Relaxed structures: I41md NbAs(001) on F-43m SiC(100)

8 cells of NbAs(001) on 10 of SiC(100), with [110] along [02-1]; the film is strained by −0.4% and −0.4% in the plane and +0.6% along its normal. The learned potential PET-MAD placed the film on the substrate, for up to three pairs of terminations. DFT then relaxed up to 6 Å on each side of the interface, with the rest of the substrate held and the rest of the film rigid, and the same atoms of each slab alone.

The interface (32 As, 90 C, 32 Nb and 90 Si atoms), relaxed in r2SCAN+rVV10:
244
Lattice="-3.0762 9.2285 0 -9.2285 -3.0762 0 0 0 44.8" pbc="T T F"
C -4.616 0.035 7.002
C -7.692 3.111 7.002
C -1.539 3.111 7.002
C -10.768 6.187 7.002
C -4.616 6.187 7.002
Si -9.495 0.005 8.159
Si -5.89 0.003 8.161
Si -3.343 0.005 8.159
Si -8.966 3.08 8.161
Si -6.419 3.081 8.159
Si -2.813 3.08 8.161
Si -12.042 6.156 8.161
Si -9.495 6.157 8.159
Si -5.89 6.156 8.161
Si -3.343 6.157 8.159
C -9.232 -1.535 9.21
C -6.149 -1.536 9.21
C -9.225 1.54 9.21
C -6.156 1.541 9.21
C -3.073 1.54 9.21
C -9.232 4.617 9.21
C -6.149 4.617 9.21
C -3.08 4.617 9.21
C -6.156 7.693 9.21
C -3.073 7.693 9.21
Si -7.69 -1.525 10.308
Si -7.69 1.529 10.31
Si -1.538 1.529 10.31
Si -10.766 1.551 10.308
Si -4.614 1.551 10.308
Si -10.766 4.606 10.31
Si -7.69 4.627 10.308
Si -4.614 4.605 10.31
Si -7.69 7.682 10.31
Si -4.614 7.704 10.308
C -7.69 0.002 11.388
C -4.616 0.002 11.383
C -1.538 0.002 11.388
C -10.767 3.078 11.388
C -7.692 3.078 11.383
C -4.614 3.078 11.388
C -1.54 3.078 11.383
C -10.768 6.154 11.383
C -7.69 6.154 11.388
C -4.616 6.154 11.383
Si -9.23 0 12.479
Si -6.152 0 12.48
Si -3.078 0 12.479
Si 0 0 12.48
Si -9.228 3.077 12.48
Si -6.154 3.076 12.479
Si -3.076 3.077 12.48
Si -9.23 6.153 12.479
Si -6.152 6.153 12.48
Si -3.078 6.153 12.479
C -9.229 -1.538 13.559
C -6.152 -1.538 13.559
C -9.229 1.538 13.559
C -6.152 1.538 13.559
C -3.076 1.538 13.559
C -9.229 4.614 13.559
C -6.152 4.614 13.559
C -3.076 4.614 13.559
C -6.152 7.69 13.559
C -3.076 7.69 13.559
Si -7.69 -1.538 14.646
Si -4.614 -1.538 14.646
Si -7.69 1.538 14.646
Si -4.614 1.538 14.646
Si -1.538 1.538 14.646
Si -10.767 4.614 14.646
Si -7.69 4.614 14.646
Si -4.614 4.614 14.646
Si -1.538 4.614 14.646
Si -4.614 7.69 14.646
C -7.69 0 15.734
C -4.614 0 15.734
C -1.538 0 15.734
C -10.767 3.076 15.734
C -7.69 3.076 15.734
C -4.614 3.076 15.734
C -1.538 3.076 15.734
C -10.767 6.152 15.734
C -7.69 6.152 15.734
C -4.614 6.152 15.734
Si -9.229 0 16.821
Si -6.152 0 16.821
Si -3.076 0 16.821
Si 0 0 16.821
Si -9.229 3.076 16.821
Si -6.152 3.076 16.821
Si -3.076 3.076 16.821
Si -9.229 6.152 16.821
Si -6.152 6.152 16.821
Si -3.076 6.152 16.821
C -9.229 -1.538 17.909
C -6.152 -1.538 17.909
C -9.229 1.538 17.909
C -6.152 1.538 17.909
C -3.076 1.538 17.909
C -9.229 4.614 17.909
C -6.152 4.614 17.909
C -3.076 4.614 17.909
C -6.152 7.69 17.909
C -3.076 7.69 17.909
Si -7.69 -1.538 18.996
Si -4.614 -1.538 18.996
Si -7.69 1.538 18.996
Si -4.614 1.538 18.996
Si -1.538 1.538 18.996
Si -10.767 4.614 18.996
Si -7.69 4.614 18.996
Si -4.614 4.614 18.996
Si -1.538 4.614 18.996
Si -4.614 7.69 18.996
C -7.69 0 20.084
C -4.614 0 20.084
C -1.538 0 20.084
C -10.767 3.076 20.084
C -7.69 3.076 20.084
C -4.614 3.076 20.084
C -1.538 3.076 20.084
C -10.767 6.152 20.084
C -7.69 6.152 20.084
C -4.614 6.152 20.084
Si -9.229 -3.063 21.171
Si -9.234 0.012 21.189
Si -6.159 0.006 21.184
Si -3.079 0.016 21.16
Si -9.224 3.058 21.182
Si -6.154 3.058 21.185
Si -3.07 3.074 21.18
Si -9.229 6.149 21.169
Si -6.154 6.137 21.157
Si -3.068 6.146 21.172
C -6.163 -1.538 22.25
C -9.208 4.6 22.245
C -6.16 7.694 22.188
C -3.063 7.698 22.233
C -9.254 -1.519 22.269
C -9.22 1.537 22.315
C -6.163 1.53 22.314
C -3.088 1.545 22.271
C -6.141 4.597 22.251
C -3.034 4.607 22.269
Si -7.714 -1.512 23.335
Si -4.588 -1.526 23.285
Si -10.743 4.606 23.309
Si -7.679 4.593 23.338
Si -4.582 4.6 23.315
Si -4.641 7.702 23.257
Si -10.752 1.532 23.43
Si -4.61 1.518 23.396
Si -1.567 1.544 23.383
Si -7.696 1.521 23.453
C -4.601 6.177 24.29
C -4.576 -0.066 24.433
C -1.581 -0.037 24.388
C -4.613 3.094 24.446
C -10.762 6.156 24.35
C -7.653 6.17 24.353
C -7.691 -0.052 24.532
C -10.742 3.123 24.474
C -7.696 3.112 24.523
C -1.561 3.062 24.547
Si -6.098 6.109 25.384
Si -9.208 6.3 25.368
Si -3.088 9.056 25.386
Si -3.133 6.276 25.456
Si -3.061 -0.161 25.62
Si -6.067 -0.079 25.606
Si -6.112 3.096 25.581
Si -3.153 3.164 25.634
Si -9.245 -0.233 25.658
Si -9.236 3.334 25.654
C -3.395 4.84 26.539
C -9.252 -1.913 26.595
C -5.929 1.506 26.555
C -9.337 5.001 26.585
C -5.784 7.455 26.621
Nb -5.425 5.498 27.802
Nb -4.162 0.941 27.873
Nb -8.632 6.925 27.875
Nb -4.125 8.571 27.86
Nb -7.113 2.267 28.094
Nb -10.002 3.949 28.139
Nb -8.787 -0.741 28.163
Nb -2.486 3.978 28.157
As -6.373 -0.026 29.014
As -1.863 1.557 29.009
As -4.814 3.187 29.039
As -7.681 4.72 28.981
As -10.928 6.213 29.011
As -3.226 6.331 28.994
As -6.414 7.827 28.96
As -9.412 1.609 29.061
Nb -4.811 7.039 30.921
Nb -9.432 -2.227 30.951
Nb -4.814 -0.696 30.992
Nb -7.875 0.824 31.021
Nb -10.95 2.401 31.018
Nb -3.283 2.395 30.997
Nb -6.324 3.913 31.005
Nb -9.377 5.445 30.95
As -7.115 -1.487 31.956
As -10.196 0.07 31.956
As -2.506 0.078 31.956
As -5.571 1.603 31.966
As -8.631 3.155 31.958
As -11.72 4.705 31.954
As -4.037 4.73 31.954
As -7.089 6.237 31.951
Nb -6.336 0.078 33.926
Nb -9.412 1.616 33.926
Nb -1.722 1.616 33.926
Nb -4.798 3.154 33.926
Nb -7.874 4.692 33.926
Nb -10.95 6.23 33.926
Nb -3.26 6.23 33.926
Nb -6.336 7.768 33.926
As -8.642 -0.691 34.907
As -4.028 0.847 34.907
As -7.104 2.385 34.907
As -10.18 3.923 34.907
As -2.49 3.923 34.907
As -5.566 5.461 34.907
As -8.642 6.999 34.907
As -4.028 8.537 34.907
Nb -7.104 -1.455 36.907
Nb -10.18 0.084 36.907
Nb -2.49 0.084 36.907
Nb -5.566 1.622 36.907
Nb -8.643 3.16 36.907
Nb -11.719 4.698 36.907
Nb -4.028 4.698 36.907
Nb -7.104 6.236 36.907
As -9.41 -2.223 37.844
As -4.796 -0.685 37.844
As -7.872 0.854 37.844
As -10.948 2.392 37.844
As -3.258 2.392 37.844
As -6.334 3.93 37.844
As -9.41 5.468 37.844
As -4.796 7.006 37.844

The strained slab of I41md NbAs(001) alone (32 As and 32 Nb atoms), relaxed in r2SCAN+rVV10:
64
Lattice="-3.0762 9.2285 0 -9.2285 -3.0762 0 0 0 23.04" pbc="T T F"
Nb -8.433 -0.81 6.619
Nb -3.818 0.726 6.617
Nb -7.032 2.331 6.616
Nb -9.97 3.803 6.616
Nb -2.416 3.869 6.619
Nb -5.356 5.342 6.619
Nb -8.568 6.946 6.62
Nb -3.955 8.483 6.616
As -6.166 0.045 7.43
As -9.297 1.476 7.432
As -1.552 1.582 7.43
As -4.684 3.013 7.43
As -7.704 4.659 7.431
As -10.835 6.089 7.429
As -3.089 6.198 7.431
As -6.221 7.628 7.431
Nb -9.27 -2.317 9.413
Nb -4.656 -0.778 9.414
Nb -7.732 0.76 9.414
Nb -10.808 2.298 9.415
Nb -3.118 2.298 9.413
Nb -6.194 3.836 9.414
Nb -9.27 5.374 9.413
Nb -4.655 6.912 9.414
As -6.963 -1.548 10.388
As -10.039 -0.01 10.394
As -2.349 -0.009 10.388
As -5.425 1.529 10.394
As -8.501 3.067 10.388
As -11.577 4.605 10.394
As -3.887 4.605 10.388
As -6.963 6.143 10.394
Nb -6.194 -0.009 12.35
Nb -9.271 1.529 12.35
Nb -1.58 1.529 12.35
Nb -4.656 3.067 12.35
Nb -7.732 4.605 12.35
Nb -10.809 6.143 12.35
Nb -3.118 6.143 12.35
Nb -6.194 7.681 12.35
As -8.5 -0.778 13.331
As -3.886 0.76 13.331
As -6.962 2.298 13.331
As -10.038 3.836 13.331
As -2.348 3.836 13.331
As -5.424 5.374 13.331
As -8.5 6.912 13.331
As -3.886 8.45 13.331
Nb -6.963 -1.542 15.331
Nb -10.039 -0.004 15.331
Nb -2.348 -0.004 15.331
Nb -5.425 1.535 15.331
Nb -8.501 3.073 15.331
Nb -11.577 4.611 15.331
Nb -3.886 4.611 15.331
Nb -6.963 6.149 15.331
As -9.268 -2.31 16.268
As -4.654 -0.772 16.268
As -7.73 0.767 16.268
As -10.806 2.305 16.268
As -3.116 2.305 16.268
As -6.192 3.843 16.268
As -9.268 5.381 16.268
As -4.654 6.919 16.268

The interface (32 As, 90 C, 32 Nb and 90 Si atoms), relaxed in r2SCAN+rVV10:
244
Lattice="-3.0762 9.2285 0 -9.2285 -3.0762 0 0 0 44.8" pbc="T T F"
Si -7.7 -1.528 6.902
Si -4.624 1.548 6.902
Si -7.7 4.625 6.902
Si -1.548 4.625 6.902
Si -4.624 7.701 6.902
C -7.69 -2.406 8.542
C -7.691 -0.663 8.545
C -4.614 0.67 8.542
C -10.767 2.413 8.545
C -4.614 2.413 8.545
C -7.69 3.746 8.542
C -1.538 3.746 8.542
C -7.691 5.489 8.545
C -4.614 6.822 8.542
C -4.614 8.565 8.545
Si -9.229 -3.072 9.482
Si -9.23 0.002 9.483
Si -6.152 0.005 9.482
Si -3.078 0.002 9.483
Si -9.229 3.081 9.482
Si -6.154 3.078 9.483
Si -3.076 3.081 9.482
Si -9.23 6.155 9.483
Si -6.152 6.157 9.482
Si -3.078 6.155 9.483
C -9.31 -1.535 10.588
C -6.07 -1.535 10.587
C -9.147 1.541 10.587
C -6.234 1.541 10.588
C -2.994 1.541 10.587
C -9.31 4.617 10.588
C -6.07 4.617 10.587
C -3.158 4.617 10.588
C -6.234 7.693 10.588
C -2.994 7.693 10.587
Si -7.691 -1.536 11.649
Si -4.615 1.541 11.649
Si -7.691 4.617 11.649
Si -1.539 4.617 11.649
Si -4.615 7.693 11.649
Si -4.615 -1.536 11.719
Si -7.691 1.54 11.719
Si -1.538 1.54 11.719
Si -10.767 4.616 11.719
Si -4.615 4.616 11.719
C -7.691 -0.013 12.769
C -4.615 0.017 12.769
C -1.538 -0.013 12.769
C -10.767 3.063 12.769
C -7.691 3.093 12.769
C -4.615 3.063 12.769
C -1.538 3.093 12.769
C -7.691 6.139 12.769
C -10.767 6.169 12.769
C -4.615 6.169 12.769
Si -9.229 0 13.855
Si -6.152 0 13.855
Si -3.076 0 13.855
Si 0 0 13.855
Si -9.229 3.076 13.855
Si -6.152 3.076 13.855
Si -3.076 3.076 13.855
Si -9.229 6.152 13.855
Si -6.152 6.152 13.855
Si -3.076 6.152 13.855
C -9.229 -1.538 14.942
C -6.152 -1.538 14.942
C -9.229 1.538 14.942
C -6.152 1.538 14.942
C -3.076 1.538 14.942
C -9.229 4.614 14.942
C -6.152 4.614 14.942
C -3.076 4.614 14.942
C -6.152 7.69 14.942
C -3.076 7.69 14.942
Si -7.69 -1.538 16.03
Si -4.614 -1.538 16.03
Si -7.69 1.538 16.03
Si -4.614 1.538 16.03
Si -1.538 1.538 16.03
Si -10.767 4.614 16.03
Si -7.69 4.614 16.03
Si -4.614 4.614 16.03
Si -1.538 4.614 16.03
Si -4.614 7.69 16.03
C -7.69 0 17.117
C -4.614 0 17.117
C -1.538 0 17.117
C -10.767 3.076 17.117
C -7.69 3.076 17.117
C -4.614 3.076 17.117
C -1.538 3.076 17.117
C -10.767 6.152 17.117
C -7.69 6.152 17.117
C -4.614 6.152 17.117
Si -9.229 0 18.205
Si -6.152 0 18.205
Si -3.076 0 18.205
Si 0 0 18.205
Si -9.229 3.076 18.205
Si -6.152 3.076 18.205
Si -3.076 3.076 18.205
Si -9.229 6.152 18.205
Si -6.152 6.152 18.205
Si -3.076 6.152 18.205
C -9.229 -1.538 19.293
C -6.152 -1.538 19.293
C -9.229 1.538 19.293
C -6.152 1.538 19.293
C -3.076 1.538 19.293
C -9.229 4.614 19.293
C -6.152 4.614 19.293
C -3.076 4.614 19.293
C -6.152 7.69 19.293
C -3.076 7.69 19.293
Si -7.69 -1.538 20.38
Si -4.614 -1.538 20.38
Si -7.69 1.538 20.38
Si -4.614 1.538 20.38
Si -1.538 1.538 20.38
Si -10.767 4.614 20.38
Si -7.69 4.614 20.38
Si -4.614 4.614 20.38
Si -1.538 4.614 20.38
Si -4.614 7.69 20.38
C -7.684 -0.002 21.469
C -4.617 0.01 21.466
C -1.541 0.001 21.466
C -10.768 3.076 21.474
C -7.696 3.074 21.466
C -4.619 3.075 21.473
C -1.538 3.071 21.463
C -4.617 6.147 21.486
C -10.754 6.157 21.458
C -7.681 6.155 21.466
Si -9.215 -3.07 22.528
Si -9.225 -0.007 22.541
Si -9.215 6.166 22.549
Si -6.146 0.015 22.569
Si -3.088 0.005 22.555
Si -3.075 3.049 22.554
Si -9.23 3.075 22.561
Si -6.166 3.076 22.562
Si -6.16 6.149 22.579
Si -3.072 6.136 22.571
C -9.215 -1.548 23.625
C -6.127 -1.534 23.642
C -9.241 1.517 23.632
C -9.206 4.634 23.634
C -3.077 4.56 23.645
C -3.055 7.717 23.615
C -3.07 1.522 23.67
C -6.158 1.563 23.663
C -6.182 4.601 23.67
C -6.179 7.713 23.652
Si -7.674 -1.496 24.708
Si -7.729 1.54 24.738
Si -1.505 1.517 24.725
Si -4.625 4.537 24.735
Si -1.54 4.518 24.743
Si -10.734 4.635 24.707
Si -4.605 7.733 24.664
Si -4.622 -1.511 24.803
Si -4.611 1.55 24.797
Si -7.72 4.64 24.784
C -4.601 6.147 25.596
C -10.734 3.036 25.669
C -7.617 0.016 25.786
C -10.693 6.197 25.761
C -4.706 0.032 25.857
C -1.492 0.004 25.899
C -1.484 2.966 25.881
C -7.914 3.135 25.917
C -4.664 3.075 25.873
C -7.629 6.147 25.972
Si -3.059 6.433 26.548
Si -6.293 2.685 26.597
Si -3.209 -0.19 26.835
Si -9.08 0.256 26.815
Si -9.243 6.695 26.804
Nb -12.163 5.849 27.23
Nb -5.692 6.65 27.239
Nb -9.664 2.632 27.447
Nb -6.25 0.07 27.667
Nb -1.876 1.781 27.694
Nb -7.751 4.723 27.914
Nb -4.795 3.262 28.341
As -8.736 -1.162 28.837
As -2.315 4.006 28.897
As -4.087 0.966 29.043
As -7.327 2.252 29.029
Nb -3.133 6.361 28.959
As -8.265 7.337 29.019
As -10.12 4.573 29.082
As -4.63 8.47 29.14
As -5.688 5.354 29.375
Nb -7.18 -1.333 30.935
Nb -10.267 0.162 30.998
Nb -5.648 1.743 31.015
Nb -8.751 3.336 30.997
Nb -2.638 0.203 31.149
Nb -11.871 4.89 31.107
Nb -4.06 4.727 31.178
Nb -7.278 6.337 31.155
As -9.52 -2.063 32.048
As -7.993 0.95 32.006
As -11.011 2.521 32.046
As -4.948 -0.556 32.071
As -3.322 2.484 32.074
As -6.442 3.991 32.076
As -9.545 5.626 32.077
As -4.92 7.099 32.092
Nb -8.749 -0.568 34.035
Nb -4.135 0.97 34.035
Nb -7.211 2.508 34.035
Nb -10.288 4.046 34.035
Nb -2.597 4.046 34.035
Nb -5.673 5.584 34.035
Nb -8.749 7.122 34.035
Nb -4.135 8.66 34.035
As -6.441 0.201 35.016
As -9.517 1.739 35.016
As -1.827 1.739 35.016
As -4.903 3.277 35.016
As -7.979 4.815 35.016
As -11.055 6.354 35.016
As -3.365 6.354 35.016
As -6.441 7.892 35.016
Nb -9.518 -2.1 37.016
Nb -4.904 -0.562 37.016
Nb -7.98 0.976 37.016
Nb -11.056 2.514 37.016
Nb -3.365 2.514 37.016
Nb -6.442 4.052 37.016
Nb -9.518 5.59 37.016
Nb -4.904 7.128 37.016
As -7.209 -1.33 37.953
As -10.286 0.208 37.953
As -2.595 0.208 37.953
As -5.671 1.746 37.953
As -8.747 3.284 37.953
As -11.824 4.822 37.953
As -4.133 4.822 37.953
As -7.209 6.36 37.953
